Relaxed structures: YNi4Ge

In YNi4Ge, every Ge atom was replaced by Al, Si or Sn. Each began in the structure of YNi4Ge, and the atoms and the lattice relaxed within its symmetry.

YNi4Ge (Cmmm), relaxed in LDA (VASP):
{"group": "Cmmm", "cell": {"a": 4.925, "b": 8.159, "c": 3.922}, "sites": [["Ge", "2c", 0, 0.5, 0.5], ["Ni", "4f", 0.25, 0.25, 0.5], ["Ni", "4i", 0, 0.3338, 0], ["Y", "2a", 0, 0, 0]]}

YNi4Ge (Cmmm), relaxed in OFR2 (VASP):
{"group": "Cmmm", "cell": {"a": 4.98, "b": 8.26, "c": 3.956}, "sites": [["Ge", "2c", 0, 0.5, 0.5], ["Ni", "4f", 0.25, 0.25, 0.5], ["Ni", "4i", 0, 0.3339, 0], ["Y", "2a", 0, 0, 0]]}

YNi4Ge (Cmmm), relaxed in AM05 (SIESTA):
{"group": "Cmmm", "cell": {"a": 4.957, "b": 8.273, "c": 3.959}, "sites": [["Ge", "2c", 0, 0.5, 0.5], ["Ni", "4f", 0.25, 0.25, 0.5], ["Ni", "4i", 0, 0.3329, 0], ["Y", "2a", 0, 0, 0]]}

YNi4Sn (Cmmm), relaxed in LDA (VASP):
{"group": "Cmmm", "cell": {"a": 4.925, "b": 8.679, "c": 4.019}, "sites": [["Ni", "4f", 0.25, 0.25, 0.5], ["Ni", "4i", 0, 0.3143, 0], ["Sn", "2c", 0, 0.5, 0.5], ["Y", "2a", 0, 0, 0]]}

YNi4Sn (Cmmm), relaxed in OFR2 (VASP):
{"group": "Cmmm", "cell": {"a": 4.979, "b": 8.781, "c": 4.059}, "sites": [["Ni", "4f", 0.25, 0.25, 0.5], ["Ni", "4i", 0, 0.3146, 0], ["Sn", "2c", 0, 0.5, 0.5], ["Y", "2a", 0, 0, 0]]}

YNi4Sn (Cmmm), relaxed in HSE06 (our DFT code):
{"group": "Cmmm", "cell": {"a": 5.061, "b": 8.687, "c": 4.104}, "sites": [["Ni", "4f", 0.25, 0.25, 0.5], ["Ni", "4i", 0, 0.3217, 0], ["Sn", "2c", 0, 0.5, 0.5], ["Y", "2a", 0, 0, 0]]}

YNi4Sn (Cmmm), relaxed in AM05 (SIESTA):
{"group": "Cmmm", "cell": {"a": 4.956, "b": 8.805, "c": 4.059}, "sites": [["Ni", "4f", 0.25, 0.25, 0.5], ["Ni", "4i", 0, 0.314, 0], ["Sn", "2c", 0, 0.5, 0.5], ["Y", "2a", 0, 0, 0]]}

YNi4Sn (Cmmm), held on the lattice of YNi4Ge, relaxed in r2SCAN (our DFT code):
{"group": "Cmmm", "cell": {"a": 5.003, "b": 8.291, "c": 3.969}, "sites": [["Ni", "4f", 0.25, 0.25, 0.5], ["Ni", "4i", 0, 0.3158, 0], ["Sn", "2c", 0, 0.5, 0.5], ["Y", "2a", 0, 0, 0]]}

YNi4Sn (Cmmm), held on the lattice of YNi4Ge, relaxed in PBEsol (our DFT code):
{"group": "Cmmm", "cell": {"a": 4.974, "b": 8.25, "c": 3.956}, "sites": [["Ni", "4f", 0.25, 0.25, 0.5], ["Ni", "4i", 0, 0.3158, 0], ["Sn", "2c", 0, 0.5, 0.5], ["Y", "2a", 0, 0, 0]]}

YNi4Sn (Cmmm), held on the lattice of YNi4Ge, relaxed in HSE06 (our DFT code):
{"group": "Cmmm", "cell": {"a": 5.044, "b": 8.217, "c": 3.985}, "sites": [["Ni", "4f", 0.25, 0.25, 0.5], ["Ni", "4i", 0, 0.3198, 0], ["Sn", "2c", 0, 0.5, 0.5], ["Y", "2a", 0, 0, 0]]}
